Relaxed structures: amorphous BeCaO2 on GaN

The learned potential PET-MAD made the insulator by melting and quenching. DFT then relaxed each cell, the stacks only partly.

A cell of the glass alone (32 Be, 32 Ca and 64 O atoms), relaxed in r2SCAN:
128
Lattice="12.2241 -0.2298 0.4862 -0.2298 11.9003 -0.0801 0.4862 -0.0801 12.0621" pbc="T T T"
O 5.642 4.495 0.262
Ca 2.067 4.16 0.41
O 2.556 7.777 0.488
O 10.074 6.28 0.651
Ca 10.469 4.018 0.796
Be 7.884 2.826 1.127
O 1.826 2.006 1.18
O 6.829 1.725 1.35
Be 4.576 4.4 1.367
Ca 4.76 0.864 1.527
O 3.592 5.614 1.528
O 5.214 7.742 1.482
Be 3.649 7.276 1.632
Ca 7.142 5.907 1.68
Ca 1.213 11.783 1.826
Be 9.928 6.969 1.979
Ca 0.794 7.826 2.026
O 4.067 3.107 2.104
O 3.36 10.808 2.137
O 8.304 3.822 2.217
Be 2.495 2.415 2.561
O 10.754 8.058 2.714
O 11.504 4.373 2.968
O 3.058 8.047 3.033
O 8.886 6.618 3.109
O 1.052 9.722 3.133
Be 0.654 4.876 3.171
Be 2.693 9.683 3.152
Ca 6.151 2.771 3.375
O 1.596 3.615 3.429
O 5.838 5.202 3.402
O 11.915 0.134 3.648
O 2.671 1.118 3.551
O 1.242 6.238 3.588
Be 3.499 11.621 3.56
Ca 3.6 4.754 3.703
Ca 11.077 10.021 3.81
Ca 11.712 2.233 3.911
Be 9.795 7.583 3.923
O 5.009 0.639 4.003
Ca 9.383 4.534 3.964
Be 2.492 6.994 4.015
Ca 5.309 7.62 3.981
O 3.158 10.41 4.581
Be 3.818 1.519 4.819
Be 6.494 5.157 4.786
Ca 1.088 0.291 5.112
O 4.256 3.07 5.061
O 3.453 6.608 5.125
O 9.868 2.761 5.203
O 6.469 9.003 5.259
O 9.996 8.015 5.363
O 6.714 3.751 5.468
O 6.85 6.423 5.509
Ca 5.368 10.896 5.511
Ca 1.566 9.229 5.608
Ca 2.036 3.231 5.851
O 11.639 10.139 5.945
O 2.94 1.155 6.122
Be 7.093 7.884 6.075
Be 5.316 3.326 6.166
Be 10.696 8.967 6.299
O 12.206 2.03 6.366
Be 10.738 2.541 6.424
Ca 7.997 2.229 6.635
Be 3.152 6.485 6.695
O 6.655 0.532 6.859
O 2.139 5.076 7.095
Be 1.092 6.195 7.132
O 1.879 7.564 7.123
Be 11.718 10.305 7.541
O 1.103 10.471 7.489
Ca 6.332 5.797 7.639
O 7.565 7.768 7.598
O 5.181 3.489 7.686
Ca 9.647 6.973 7.732
O 10.051 2.671 7.812
O 4.288 6.62 7.777
O 10.822 8.88 7.837
O 4.83 10.518 7.817
O 11.83 5.994 7.925
Ca 3.194 0.085 7.979
Be 5.944 11.7 7.99
O 7.743 3.806 8.397
Be 9.269 3.796 8.468
O 11.156 11.455 8.462
Ca 3.693 8.584 8.605
Ca 11.872 1.668 8.683
Ca 0.337 8.259 8.749
Be 0.376 11.369 8.766
Be 6.256 3.516 8.868
Ca 3.572 4.772 8.918
Ca 6.71 9.338 8.987
O 1.358 0.835 9.111
O 9.839 4.981 9.239
Be 11.281 5.444 9.223
O 6.579 11.64 9.408
O 5.778 4.951 9.81
Ca 10.132 9.93 9.807
O 4.286 0.607 10.065
Be 4.757 2.031 10.24
O 6.219 2.549 10.217
O 2.029 8.659 10.34
Be 5.34 11.661 10.343
O 10.147 7.634 10.388
O 12.245 10.06 10.414
O 12.026 5.903 10.518
O 5.146 8.636 10.465
Be 0.961 5.267 10.597
Ca 8.04 4.666 10.704
O 2.381 5.923 10.668
O 8.22 9.329 10.729
O 3.929 3.203 10.82
Be 1.256 10.008 10.761
Be 8.692 7.853 10.924
Be 5.485 3.848 10.967
Ca 2.215 1.265 11.078
Ca 7.694 1.123 11.219
O 0.688 3.903 11.197
Be 2.463 7.394 11.164
Be 10.86 6.62 11.285
Ca 5.392 6.583 11.436
O 7.756 6.822 11.555
O 9.085 2.886 11.795
O 1.85 10.972 11.762
O 5.616 11.306 11.813
Ca 3.733 9.809 12.018
Ca 6.655 9.266 12.249

A cell of the glass alone (32 Be, 32 Ca and 64 O atoms), relaxed in r2SCAN:
128
Lattice="11.5065 -0.1225 0.1541 -0.1225 11.7233 0.5699 0.1541 0.5699 11.9181" pbc="T T T"
O 2.515 5.989 0.423
Be 8.374 4.183 0.488
Be 1.353 4.924 0.684
O 5.31 0.8 0.915
O 11.402 1.194 0.933
Ca 6.256 10.633 0.906
O 5.422 7.29 1.033
Ca 4.619 5.119 1.206
Ca 10.763 3.245 1.427
O 1.801 3.515 1.426
O 8.446 10.418 1.426
O 4.288 9.541 1.473
Be 0.558 11.752 1.478
O 9.197 4.985 1.617
O 0.185 5.693 1.693
Be 5.268 8.293 2.238
Ca 3.242 11.62 2.202
O 6.367 4.199 2.278
O 1.875 8.883 2.278
Ca 7.568 6.539 2.364
Be 10.331 5.623 2.508
Ca 5.468 2.187 2.62
Ca 2.07 6.655 2.643
Be 8.115 9.468 2.635
O 6.649 8.959 2.695
Be 2.649 3.467 2.819
Be 3.349 9.143 2.872
O 0.42 11.04 2.876
O 3.261 1.825 2.986
Ca 0.916 1.59 3.051
O 3.527 4.809 3.136
Be 0.751 9.548 3.078
O 4.223 7.91 3.373
O 10.614 3.007 3.73
O 9.871 6.477 3.688
O 9.093 9.117 3.735
Be 6.309 4.3 3.83
Be 10.12 8.017 3.83
O 0.039 8.612 4.132
O 3.343 10.27 4.056
O 1.677 3.616 4.198
Be 0.186 3.823 4.424
O 6.841 5.574 4.492
Be 2.694 4.854 4.605
Ca 5.551 9.547 4.606
O 5.868 3.04 4.688
O 2.138 6.383 4.898
Ca 4.711 6.424 4.939
Ca 3.701 0.402 4.982
Ca 8.905 4.726 4.992
O 0.762 0.878 5.129
Ca 10.336 10.558 5.105
Ca 2.096 8.726 5.547
Be 4.631 3.244 5.631
Ca 11.469 6.451 5.734
Ca 10.205 1.855 5.836
O 3.743 4.51 5.771
O 11.283 4.159 5.971
O 5.584 11.318 5.951
O 5.781 8.022 6.187
Ca 6.911 1.264 6.264
O 4.107 2.131 6.53
Ca 1.728 2.457 6.475
O 0.49 10.146 6.457
O 8.925 11.755 6.545
O 8.437 3.161 6.743
O 9.332 6.156 6.686
Be 1.048 11.526 6.725
Ca 7.001 6.373 7.127
O 3.263 9.241 7.4
O 0.424 7.755 7.518
Be 0.146 9.272 7.634
Ca 6.004 9.826 7.591
O 2.327 11.733 7.597
O 11.207 1.666 7.833
Ca 10.103 4.312 7.858
Ca 3.429 4.613 7.955
Be 7.675 3.222 8.085
Be 3.822 8.036 8.117
Be 3.203 10.587 8.117
O 6.451 2.371 8.406
O 5.42 5.384 8.394
Ca 9.732 7.55 8.363
O 3.177 6.729 8.635
Ca 4.17 1.475 8.677
Be 0.336 2.569 8.804
O 1.857 2.983 8.797
O 10.616 9.649 8.842
Ca 9.394 11.671 8.894
O 5.124 8.182 9.003
O 6.964 11.447 9.029
O 7.872 6.914 9.166
Be 7.103 1.193 9.31
O 8.264 4.134 9.265
Be 4.77 6.547 9.26
O 4.299 10.752 9.265
Ca 1.194 7.033 9.575
O 8.554 1.572 9.883
O 10.804 3.213 9.883
Be 8.477 5.66 9.928
O 10.267 5.837 9.876
Be 4.61 9.294 10.025
Be 5.792 11.114 10.078
Ca 6.074 4.28 10.177
Be 9.061 3.049 10.257
O 5.871 0.73 10.361
Be 10.88 9.642 10.37
Be 11.062 4.612 10.473
O 4.315 2.815 10.747
O 4.811 6.228 10.82
O 0.326 8.712 10.824
Ca 6.93 7.718 11.006
O 5.819 9.799 11.043
O 3.615 8.68 11.117
O 0.683 5.095 11.245
O 10.082 10.655 11.219
Ca 2.019 2.878 11.291
Be 3.649 7.125 11.343
Be 5.17 1.709 11.362
O 7.786 5.624 11.398
Ca 9.755 0.998 11.73
O 9.091 3.393 11.877
Ca 10.44 7.032 11.95
Ca 1.919 9.901 11.989
Be 4.798 9.107 12.173
Be 9.194 9.95 12.297
O 8.802 8.471 12.419
O 1.901 12.139 12.437

A cell of the glass alone (32 Be, 32 Ca and 64 O atoms), relaxed in r2SCAN:
128
Lattice="11.7209 -0.267 0.0699 -0.267 12.0101 0.1837 0.0699 0.1837 11.1757" pbc="T T T"
O 0.025 3.029 0.062
O 3.168 3.864 0.138
O 7.255 9.495 0.215
Ca 5.505 8.017 0.313
Ca 10.12 4.131 0.534
Ca 0.747 11.34 0.533
O 1.515 9.217 0.734
O 1.964 1.5 0.805
O 10.105 7.945 0.796
Be 6.981 5.869 1.033
O 9.286 1.735 1.085
Ca 5.488 1.145 1.246
O 8.32 5.167 1.271
Ca 2.262 6.775 1.365
Be 2.841 9.685 1.354
O 2.953 11.286 1.481
O 5.247 3.426 1.669
Be 3.777 3.986 1.667
Ca 9.039 9.885 1.663
O 3.826 8.596 1.762
Be 2.605 0.807 2.109
Ca 1.004 3.138 2.101
O 6.168 6.589 2.137
O 11.025 10.975 2.423
Ca 7.453 3.408 2.542
Ca 10.03 6.324 2.499
O 2.682 4.61 2.583
Ca 0.06 8.981 2.586
O 10.949 4.141 2.738
O 0.657 6.938 2.764
O 3.875 1.197 2.98
Ca 9.846 0.802 3.167
O 1.324 0.952 3.182
O 8.093 11.187 3.255
Be 0.414 11.567 3.369
O 6.48 1.161 3.454
Be 6.596 6.094 3.577
Ca 5.066 8.245 3.644
Be 6.69 11.618 3.67
O 9.831 8.209 3.819
Be 5.029 1.603 3.916
Ca 3.46 10.825 3.941
O 1.181 10.357 4.001
O 5.792 10.447 4.113
O 9.047 2.865 4.224
Be 10.259 3.976 4.164
O 6.776 4.692 4.211
Ca 1.151 5.385 4.245
O 6.879 7.303 4.561
Ca 8.026 9.317 4.637
O 9.912 5.686 4.784
Ca 2.549 1.869 4.891
Be 10.202 7.239 4.954
O 4.793 2.248 5.339
O 3.822 8.921 5.278
O 11.196 3.403 5.401
O 10.176 0.778 5.468
Ca 7.075 2.496 5.461
Be 0.787 10.131 5.454
Be 9.864 2.362 5.576
Ca 7.881 5.765 5.765
O 2.15 3.962 5.894
O 3.515 11.889 5.901
Be 11.505 0.314 6.081
O 0.024 11.142 6.246
Be 0.724 3.294 6.311
O 10.708 7.662 6.348
Be 4.745 0.965 6.44
O 1.037 6.342 6.377
Be 0.532 7.749 6.361
O 1.377 9.025 6.394
Ca 5.365 10.365 6.396
O 0.844 1.648 6.51
Be 2.923 9.004 6.452
O 7.99 9.938 6.746
O 6.294 0.585 6.803
O 8.953 2.602 6.93
Be 1.736 5.109 7.056
Ca 10.636 5.303 7.101
Ca 8.566 0.096 7.171
Ca 4.012 3.592 7.224
Ca 2 11.73 7.516
O 0.487 4.127 7.735
Ca 10.326 9.5 7.693
O 3.474 9.521 7.839
O 3.906 1.369 7.874
O 8.37 5.762 8.024
O 6.014 8.644 7.987
Be 7.48 9.148 7.96
O 2.903 5.431 8.188
O 5.869 4.095 8.33
Ca 11.115 1.952 8.372
Be 4.571 8.639 8.442
O 10.258 11.765 8.422
Ca 6.125 6.348 8.544
Ca 8.035 3.624 8.652
Ca 5.935 0.88 9.075
O 8.505 8.819 9.07
Be 2.977 6.59 9.187
Be 3.151 1.241 9.279
O 4.149 7.579 9.497
O 2.002 2.319 9.602
O 11.515 8.392 9.605
O 7.451 11.33 9.562
Ca 2.087 9.196 9.71
Ca 1.325 4.569 9.775
Be 0.179 7.166 9.912
O 2.443 11.641 9.89
Be 10.366 11.624 9.898
O 9.557 2.597 9.978
O 10.949 5.717 10.054
Ca 8.916 6.838 10.069
O 1.73 6.887 10.108
Be 8.333 10.02 10.093
O 11.431 0.712 10.514
O 4.191 1.526 10.569
Ca 5.441 3.995 10.626
O 6.997 2.266 10.708
O 6.614 6.221 10.717
O 9.952 10.363 10.672
Be 6.524 10.808 10.7
Be 0.971 2.003 10.76
Be 10.625 8.927 10.767
O 5.086 11.235 10.898
Be 8.463 2.112 10.996
Be 2.995 2.524 10.969
Be 3.619 11.825 11.041
Be 10.531 1.917 11.117

A cell of the glass alone (32 Be, 32 Ca and 64 O atoms), relaxed in r2SCAN:
128
Lattice="11.9629 -0.1402 0.0062 -0.1402 12.0044 -0.2155 0.0062 -0.2155 11.9723" pbc="T T T"
O 7.285 8.157 -0.09
O 11.826 9.182 0.046
Ca 5.415 1.159 0.11
Ca 5.646 4.451 0.214
O 9.828 7.473 0.27
O 3.193 8.219 0.418
O 8.333 0.856 0.494
Ca 1.502 1.389 0.524
O 1.68 5.904 0.531
O 3.374 -0.04 0.641
Be 2.922 4.675 0.571
Ca 6.489 10.157 0.582
Ca 9.253 4.833 0.711
Be 2.975 6.745 0.749
Be 10.461 8.899 0.722
Ca 1.857 9.928 1.134
Ca 10.307 11.832 1.072
O 2.307 3.421 1.284
O 4.008 5.708 1.312
Ca 0.267 4.189 1.602
O 5.579 2.775 1.707
O 9.699 9.703 1.744
Be 3.986 11.632 1.724
O 11.673 1.816 1.8
O 7.308 5.628 1.931
O 5.484 11.818 1.901
Ca 8.287 7.788 2.006
O 0.604 11.659 2.243
Ca 7.168 1.527 2.638
O 10.113 3.659 2.737
O 6.834 9.379 2.72
O 3.121 10.902 2.802
Be 10.568 2.153 2.913
Ca 3.709 2.955 2.927
Ca 5.321 6.271 2.942
Be 0.547 1.252 3.063
Be 2.107 -0.079 3.151
O 9.342 0.847 3.215
Be 7.923 5.186 3.256
O 2.118 1.41 3.482
O 9.319 5.888 3.651
Ca 5.026 10.33 3.837
Ca 8.864 10.375 3.766
Be 9.918 4.479 4.005
O 11.47 1.602 4.214
Be 6.885 8.716 4.169
O 7.358 4.263 4.304
Be 10.294 0.635 4.397
O 8.369 8.146 4.418
Be 5.931 3.792 4.542
O 4.63 4.66 4.479
O 5.603 7.888 4.503
Be 9.105 6.896 4.808
O 5.798 2.376 5.12
O 10.15 11.571 5.235
O 7.08 10.139 5.307
O 10.152 4.169 5.485
O 5.007 11.758 5.549
Be 6.456 11.369 5.932
Ca 4.927 6.499 6.097
Be 5.687 1.217 6.217
Ca 8.051 2.886 6.228
Ca 0.081 1.086 6.288
O 9.418 6.698 6.317
Ca 4.158 3.377 6.496
Be 9.98 5.302 6.513
O 7.275 0.701 6.65
Ca 7.802 8.505 6.694
O 0.551 3.294 6.81
Be 10.944 3.401 6.759
O 10.089 2.133 7.195
Ca 9.269 -0.047 7.375
O 5.611 4.818 7.426
Ca 3.688 11.67 7.393
Ca 1.228 5.441 7.493
O 3.176 6.687 7.525
O 1.966 1.15 7.601
O 4.927 1.665 7.589
Be 1.669 2.671 7.676
O 10.656 4.823 7.794
O 5.743 7.994 7.763
O 3.616 9.329 7.87
Be 5.155 9.45 7.874
O 9.29 9.623 7.926
Be 10.815 10.031 8.105
Be 4.058 7.813 8.228
O 2.613 3.777 8.258
O -0.098 9.129 8.254
O 5.817 10.719 8.298
Ca 10.57 7.155 8.427
Be 6.612 4.477 8.482
O 10.917 11.536 8.467
O 7.64 3.313 8.553
Ca 6.623 1.018 8.916
Ca 1.795 8.471 9.065
Ca 4.08 5.317 9.239
Ca 9.818 3.124 9.295
O 0.656 6.462 9.401
Be 8.949 9.391 9.432
Ca 1.144 0.112 9.472
Ca 3.68 2.235 9.693
O 8.786 7.866 9.75
Ca 6.464 7.317 9.901
O 4.096 7.499 9.867
Be 5.295 10.883 9.868
O 4.092 -0.043 10.033
O 6.476 5.031 9.963
Be 10.211 11.657 9.966
O 9.148 0.932 10.123
Be 7.112 3.441 10.167
O 1.497 2.006 10.435
O 5.9 2.485 10.509
Ca 1.248 4.175 10.514
O 9.088 10.505 10.472
O 6.555 11.488 10.642
O 1.781 10.336 10.686
Be 8.082 11.7 10.842
Be 3.313 10.984 10.938
O 4.578 9.832 10.971
O 11.461 11.521 11.027
O 3.5 4.194 11.066
Be 3.957 8.422 11.111
Be 0.26 10.317 11.128
O 8.328 3.232 11.222
Be 8.675 7.725 11.297
Be 8.618 1.722 11.408
Ca -0.015 6.732 11.509
O 11.193 4.401 11.637

A cell of the glass alone (32 Be, 32 Ca and 64 O atoms), relaxed in r2SCAN:
128
Lattice="12.228 -0.1001 0.1846 -0.1001 11.7568 -0.17 0.1846 -0.17 11.7644" pbc="T T T"
O 3.164 9.881 -0.088
Be 3.759 11.411 0.094
Be 8.167 3.223 0.343
Ca 1.354 0.957 0.412
Ca 9.164 6.583 0.431
O 1.885 5.757 0.462
Ca 12.162 7.367 0.459
O 0.736 10.565 0.69
O 6.679 3.123 0.754
Ca 3.818 7.814 0.781
O 9.15 4.103 1.222
Ca 7.056 10.226 1.197
Ca 5.632 1.307 1.614
O 3.375 0.321 1.677
O 8.029 8.186 1.694
O 6.236 6.156 1.886
Be 6.584 7.669 1.855
O 5.484 8.782 1.889
Ca 3.271 3.983 2.044
Be 1.996 6.164 2.018
O 10.695 6.873 2.202
O 1.693 7.8 2.195
Ca 2.277 10.126 2.277
O 3.618 6.116 2.394
O 1.715 2.242 2.473
Be 3.029 1.456 2.652
Ca 7.349 4.311 2.696
O 6.893 0.072 2.812
O 1.246 4.931 2.917
Be 0.79 3.412 2.986
Ca 10.471 4.822 3.146
Be 5.074 6.042 3.074
O 4.212 2.163 3.301
Ca 9.028 7.593 3.696
O 5.321 4.455 3.766
Ca 12.189 7.471 3.806
O 11.728 3.086 3.945
Be 5.282 2.954 4.032
Ca 5.459 9.445 4.054
Be 6.772 0.595 4.205
Ca 3.064 7.492 4.206
O 8.355 5.43 4.304
O 5.234 7.136 4.274
O 3.158 9.775 4.409
O 6.534 2.15 4.613
O 10.9 6.077 5.109
O 7.683 8.856 5.079
O 6.631 11.239 5.092
O 10.733 8.639 5.165
Be 7.911 10.387 5.208
O 1.32 6.928 5.345
Ca 0.477 4.821 5.43
Ca 6.357 5.692 5.453
Ca 11.738 1.565 5.553
Be 10.683 10.088 5.613
O 9.317 10.95 5.567
Be 7.268 2.504 5.975
Be 10.815 7.334 6.052
O 11.94 10.82 6.234
Ca 9.342 5.037 6.441
Ca 2.054 10.325 6.387
Be 7.254 8.514 6.462
Be 9.25 0.463 6.636
O 1.107 2.685 6.558
O 8.11 1.461 6.744
O 7.154 3.889 6.676
Be 1.411 7.137 6.826
O 10.999 3.621 6.95
Ca 5.9 0.181 7.211
Ca 3.279 2.646 7.175
O 6.829 7.232 7.273
O 6.584 9.66 7.361
O 10.497 0.808 7.469
O 10.575 7.135 7.55
O 1.686 8.468 7.53
Be 11.269 11.329 7.557
Be 12.176 2.954 7.698
O 3.694 4.88 7.713
O 5.396 2.226 7.779
O 1.185 5.906 7.794
Be 6.377 3.371 7.915
Be 5.893 8.366 7.9
O 3.347 -0.091 8.115
Be 2.338 5.043 8.366
Ca 9.49 2.53 8.528
O 4.699 8.218 8.722
Be 7.255 10.196 8.704
O 9.161 4.793 8.809
Ca 5.352 5.942 8.814
Ca 11.993 8.526 8.922
Ca 11.408 5.285 9.023
O 11.297 10.659 8.954
Ca 8.828 7.29 9.071
O 11.997 2.892 9.224
O 6.478 11.466 9.191
O 2.69 2.375 9.291
O 6.566 3.972 9.337
Ca 2.692 7.422 9.31
Be 2.641 0.676 9.408
O 8.198 9.36 9.451
Ca 4.329 10.334 9.533
Be 7.883 4.801 9.625
Be 1.01 2.28 9.729
O 1.031 0.682 9.823
O 2.205 4.892 9.931
Ca 5.04 2.091 10.043
Be 11.847 0.038 10.091
Be 2.639 3.355 10.521
O 1.262 8.525 10.498
O 7.654 5.964 10.591
O 10.488 7.759 10.63
Ca 9.865 9.961 10.741
Be 6.821 11.47 10.698
O 3.49 0.393 10.78
O 4.333 6.291 10.805
O 8.992 2.319 10.884
O 10.859 0.519 11.175
Be 9.348 0.853 11.224
Be 1.077 4.753 11.214
Be 3.255 5.246 11.16
O 1.21 3.02 11.261
O 11.842 5.149 11.261
O 3.917 3.695 11.433
Be 1.763 9.614 11.45
O 8.218 11.514 11.356
Ca 11.083 3.061 11.545
O 5.607 11.265 11.628
Ca 5.989 4.922 11.686

A cell of the glass alone (32 Be, 32 Ca and 64 O atoms), relaxed in r2SCAN:
128
Lattice="11.8245 0.1233 -0.3882 0.1233 11.1315 -0.2215 -0.3882 -0.2215 11.8755" pbc="T T T"
O 6.956 5.065 -0.276
O 9.494 10.919 -0.264
O 6.793 0.296 -0.201
Be 10.197 5.722 -0.215
Ca 1.376 10.368 -0.247
Be 8.021 10.521 0.122
Ca 4.675 5.184 0.291
O 3.231 9.166 0.314
O 10.586 2.105 0.39
Be 8.141 4.507 0.538
Ca 10.073 8.644 0.505
Ca 6.017 2.223 0.602
O 8.099 2.974 0.734
Ca 5.404 9.749 0.673
O 7.814 9.193 0.843
O 2.042 2.376 0.881
Be 10.358 0.6 1.003
O 9.387 5.255 1.035
Be 9.356 2.393 1.324
O 11.723 10.957 1.307
O 2.938 5.946 1.363
Ca 0.92 5.126 1.704
O 0.416 7.459 1.67
O 4.338 0.887 1.832
Be 2.992 1.801 1.916
Ca 2.648 8.059 2.113
O 9.47 1.27 2.363
O 4.635 4.342 2.504
Ca 0.372 1.88 2.641
Be 3.645 5.537 2.634
Be 11.719 8.221 2.573
O 10.186 8.204 2.828
O 5.442 8.739 2.865
Be 5.274 1.148 3.102
O 6.242 2.283 3.108
Ca 7.854 8.564 3.078
Ca 9.974 5.659 3.225
Be 3.429 0.184 3.307
Ca 10.438 10.688 3.272
O 2.535 1.497 3.409
Be 5.629 3.665 3.441
O 2.992 9.912 3.51
O 0.221 3.972 3.565
O 3.31 6.352 3.861
Be 4.607 9.522 3.961
O 0.668 8.877 4.079
O 4.822 0.183 4.214
Ca 8.254 1.932 4.27
O 7.798 6.495 4.267
Be 1.658 10.031 4.327
Ca 5.479 6.914 4.395
Be 7.615 4.985 4.524
O 8.876 4.108 4.59
O 8.662 10.073 4.597
Ca 2.176 4.313 4.729
O 6.115 4.452 4.719
O 10.892 1.061 5.056
O 11.038 6.169 5.223
Ca 10.588 8.381 5.185
Ca 11.119 3.459 5.368
O 4.747 8.87 5.425
Ca 2.573 7.877 5.557
O 1.619 10.823 5.655
Ca 3.194 1.219 5.766
Be 4.945 4.614 5.778
Ca 6.389 10.622 5.758
O 4.067 3.37 6.063
O 1.928 5.84 6.236
O 7.574 1.349 6.293
Be 0.06 0.19 6.351
O 4.723 5.961 6.439
Be 0.496 6.391 6.393
O 1.424 3.137 6.56
Ca 9.134 5.9 6.656
Ca 9.218 11.035 6.689
O 0.572 7.84 7.022
O 9.368 8.227 7.067
O 11.57 10.767 7.096
Be 2.899 3.381 7.248
Be 3.239 5.929 7.219
Ca 6.146 2.58 7.298
O 4.878 0.665 7.41
O 10.735 4.568 7.524
Ca 5.255 7.935 7.608
Be 7.954 8.299 7.607
O 7.083 9.553 7.64
O 7.666 4.392 7.664
O 11.367 2.097 7.843
O 3.083 7.432 7.913
O 7.273 6.939 8.031
O 2.682 1.916 8.13
Be 1.056 2.584 8.052
Be 6.717 5.499 8.146
Be 10.409 3.228 8.187
O 3.189 4.616 8.202
Be 1.501 7.492 8.318
Ca 11.037 8.928 8.323
Ca 1.908 10.407 8.31
Be 3.843 0.947 8.454
Be 11.259 0.669 8.639
Be 0.129 4.792 8.732
Be 8.091 3.55 8.886
O 0.875 6.094 9.003
O 5.656 5.175 9.221
O 9.807 0.082 9.309
O 9.474 3.127 9.37
O 1.079 3.68 9.38
Be 2.081 5.036 9.366
Ca 5.889 10.509 9.372
Be 4.161 4.739 9.481
O 1.349 8.606 9.502
O 6.913 2.806 9.571
O 3.639 0.103 9.701
O 0.634 0.559 10.127
O 5.448 8.456 10.177
Be 6.027 3.932 10.281
Ca 3.316 7.836 10.299
O 3.139 5.569 10.399
Be 10.006 10.358 10.364
Ca 2.578 1.984 10.535
Ca 8.426 1.541 10.64
O 4.537 3.311 10.647
Ca 7.113 6.914 10.551
O 10.896 9.16 10.573
Ca 11.473 2.811 10.693
O 9.39 6.765 10.894
Ca 0.017 6.899 11.076
O 11.234 4.941 11.351
